Relaxed crystal structures

WCuSi (P-3m1), relaxed in r2SCAN:
{"group": "P-3m1", "cell": {"a": 2.849, "c": 11.809}, "sites": [["W", "2d", "1/3", "2/3", 0.095], ["Cu", "2d", "1/3", "2/3", 0.4169], ["Si", "2d", "1/3", "2/3", 0.7342]]}

WCuSi (Cmcm), relaxed in r2SCAN:
{"group": "Cmcm", "cell": {"a": 4.648, "b": 8.202, "c": 7.903}, "sites": [["W", "8f", 0, 0.329, 0.0616], ["Si", "4a", 0, 0, 0], ["Si", "4c", 0, 0.8166, 0.25], ["Cu", "8g", 0.2511, 0.0753, 0.25]]}

WCuSi (P4/nmm), relaxed in r2SCAN:
{"group": "P4/nmm", "origin": 2, "cell": {"a": 3.136, "c": 105.506}, "sites": [["W", "2c", 0.25, 0.25, 0.008], ["W", "2c", 0.25, 0.25, 0.0613], ["W", "2c", 0.25, 0.25, 0.1145], ["W", "2c", 0.25, 0.25, 0.1677], ["W", "2c", 0.25, 0.25, 0.2209], ["W", "2c", 0.25, 0.25, 0.2743], ["W", "2c", 0.25, 0.25, 0.3268], ["W", "2c", 0.75, 0.75, 0.0452], ["W", "2c", 0.75, 0.75, 0.0984], ["W", "2c", 0.75, 0.75, 0.1517], ["W", "2c", 0.75, 0.75, 0.2049], ["W", "2c", 0.75, 0.75, 0.2581], ["W", "2c", 0.75, 0.75, 0.3117], ["Si", "2c", 0.75, 0.75, 0.02], ["Si", "2c", 0.75, 0.75, 0.0733], ["Si", "2c", 0.75, 0.75, 0.1265], ["Si", "2c", 0.75, 0.75, 0.1797], ["Si", "2c", 0.75, 0.75, 0.233], ["Si", "2c", 0.75, 0.75, 0.2862], ["Si", "2c", 0.75, 0.75, 0.3401], ["Si", "2c", 0.25, 0.25, 0.0332], ["Si", "2c", 0.25, 0.25, 0.0864], ["Si", "2c", 0.25, 0.25, 0.1397], ["Si", "2c", 0.25, 0.25, 0.1929], ["Si", "2c", 0.25, 0.25, 0.2462], ["Si", "2c", 0.25, 0.25, 0.2993], ["Cu", "2c", 0.25, 0.25, 0.3524], ["Cu", "2c", 0.75, 0.75, 0.364], ["Cu", "2c", 0.25, 0.25, 0.376], ["Cu", "2c", 0.75, 0.75, 0.3878], ["Cu", "2c", 0.25, 0.25, 0.3995], ["Cu", "2c", 0.75, 0.75, 0.4114], ["Cu", "2c", 0.25, 0.25, 0.4232], ["Cu", "2c", 0.75, 0.75, 0.4351], ["Cu", "2c", 0.25, 0.25, 0.4468], ["Cu", "2c", 0.75, 0.75, 0.4587], ["Cu", "2c", 0.25, 0.25, 0.4704], ["Cu", "2c", 0.75, 0.75, 0.4823], ["Cu", "2c", 0.25, 0.25, 0.4941]]}

WCuSi (C2/m), relaxed in r2SCAN:
{"group": "C2/m", "cell": {"a": 116.611, "b": 3.179, "c": 5.548, "beta": 91.21}, "sites": [["W", "4i", 0.581, 0, 0.068], ["W", "4i", 0.0935, 0, 0.7805], ["W", "4i", 0.6073, 0, 0.0863], ["W", "4i", 0.1209, 0, 0.7929], ["W", "4i", 0.6344, 0, 0.0985], ["W", "4i", 0.148, 0, 0.8047], ["W", "4i", 0.6616, 0, 0.1107], ["W", "4i", 0.1752, 0, 0.817], ["W", "4i", 0.6888, 0, 0.1229], ["W", "4i", 0.2024, 0, 0.8291], ["W", "4i", 0.716, 0, 0.135], ["W", "4i", 0.2296, 0, 0.8411], ["W", "4i", 0.7432, 0, 0.1469], ["Si", "4i", 0.5793, 0, 0.5379], ["Si", "4i", 0.0934, 0, 0.3111], ["Si", "4i", 0.6072, 0, 0.5609], ["Si", "4i", 0.1208, 0, 0.3186], ["Si", "4i", 0.6344, 0, 0.5734], ["Si", "4i", 0.148, 0, 0.3299], ["Si", "4i", 0.6616, 0, 0.5857], ["Si", "4i", 0.1752, 0, 0.342], ["Si", "4i", 0.6888, 0, 0.5978], ["Si", "4i", 0.2024, 0, 0.354], ["Si", "4i", 0.716, 0, 0.6099], ["Si", "4i", 0.2296, 0, 0.3661], ["Si", "4i", 0.7432, 0, 0.6219], ["Cu", "4i", 0, 0, 0.2508], ["Cu", "4i", 0.5112, 0, 0.0047], ["Cu", "4i", 0.5113, 0, 0.5056], ["Cu", "4i", 0.0224, 0, 0.2592], ["Cu", "4i", 0.0225, 0, 0.7612], ["Cu", "4i", 0.5338, 0, 0.016], ["Cu", "4i", 0.5336, 0, 0.5145], ["Cu", "4i", 0.0449, 0, 0.2722], ["Cu", "4i", 0.0449, 0, 0.769], ["Cu", "4i", 0.5564, 0, 0.0161], ["Cu", "4i", 0.5563, 0, 0.5362], ["Cu", "4i", 0.0664, 0, 0.2849], ["Cu", "4i", 0.0686, 0, 0.7791]]}

WCuSi (Cmcm), relaxed in r2SCAN:
{"group": "Cmcm", "cell": {"a": 4.9, "b": 8.106, "c": 7.587}, "sites": [["W", "8f", 0, 0.3371, 0.0627], ["Cu", "4a", 0, 0, 0], ["Cu", "4c", 0, 0.8284, 0.25], ["Si", "8g", 0.2548, 0.0878, 0.25]]}

WCuSi (Pnma), relaxed in r2SCAN:
{"group": "Pnma", "cell": {"a": 6.007, "b": 3.56, "c": 7.329}, "sites": [["W", "4c", 0.0291, 0.25, 0.6723], ["Cu", "4c", 0.14, 0.25, 0.0577], ["Si", "4c", 0.7572, 0.25, 0.1317]]}

WCuSi (P2/c), relaxed in r2SCAN:
{"group": "P2/c", "cell": {"a": 39.017, "b": 5.483, "c": 4.475, "beta": 89.81}, "sites": [["W", "4g", 0.0289, 0.1494, -0.0008], ["W", "4g", 0.0866, 0.1494, 0.4976], ["W", "4g", 0.1444, 0.1497, -0.004], ["W", "4g", 0.2022, 0.1495, 0.4944], ["W", "4g", 0.2595, 0.1493, -0.0065], ["W", "4g", 0.3159, 0.1387, 0.4903], ["Si", "4g", 0.0289, 0.6247, -0.0008], ["Si", "4g", 0.0867, 0.6247, 0.4976], ["Si", "4g", 0.1443, 0.6245, -0.004], ["Si", "4g", 0.2021, 0.6239, 0.4947], ["Si", "4g", 0.2603, 0.6209, -0.0065], ["Si", "4g", 0.3204, 0.6251, 0.4893], ["Cu", "4g", 0.3719, 0.1276, 0.1203], ["Cu", "4g", 0.3732, 0.624, 0.1386], ["Cu", "4g", 0.4237, 0.1227, 0.7789], ["Cu", "4g", 0.4236, 0.6258, 0.7771], ["Cu", "4g", 0.4746, 0.1257, 0.4262], ["Cu", "4g", 0.4745, 0.6246, 0.4252]]}

WCuSi (Pbcm), relaxed in r2SCAN:
{"group": "Pbcm", "cell": {"a": 48.554, "b": 4.454, "c": 4.418}, "sites": [["W", "4d", 0.0404, 0.5, 0.25], ["W", "4d", 0.0751, 0, 0.25], ["W", "4d", 0.1559, 0.5, 0.25], ["W", "4d", 0.1911, 0.0001, 0.25], ["W", "4d", 0.2722, 0.5008, 0.25], ["W", "4d", 0.3052, 0.0013, 0.25], ["Si", "4d", 0.0143, -0.0001, 0.25], ["Si", "4d", 0.1014, 0.5, 0.25], ["Si", "4d", 0.13, -0.0001, 0.25], ["Si", "4d", 0.2169, 0.5001, 0.25], ["Si", "4d", 0.2455, 0.0005, 0.25], ["Si", "4d", 0.3345, 0.5392, 0.25], ["Cu", "4d", 0.3607, 0.0827, 0.25], ["Cu", "4d", 0.3857, 0.5838, 0.25], ["Cu", "4d", 0.4114, 0.0867, 0.25], ["Cu", "4d", 0.4367, 0.5896, 0.25], ["Cu", "4d", 0.4619, 0.0903, 0.25], ["Cu", "4d", 0.4875, 0.5905, 0.25]]}

WCuSi (Ibam), relaxed in r2SCAN:
{"group": "Ibam", "cell": {"a": 4.453, "b": 64.839, "c": 4.415}, "sites": [["W", "8j", 0.2486, 0.1421, 0], ["W", "8j", 0.2499, 0.0565, 0], ["W", "8j", 0.2492, 0.3827, 0], ["W", "8j", 0.25, 0.4698, 0], ["Cu", "8j", 0.1599, 0.2594, 0], ["Cu", "8j", 0.1628, 0.2216, 0], ["Cu", "8j", 0.1659, 0.2976, 0], ["Cu", "8j", 0.1672, 0.1836, 0], ["Si", "8j", 0.2107, 0.336, 0], ["Si", "8j", 0.25, 0.0107, 0], ["Si", "8j", 0.2499, 0.4241, 0], ["Si", "8j", 0.2505, 0.5974, 0]]}
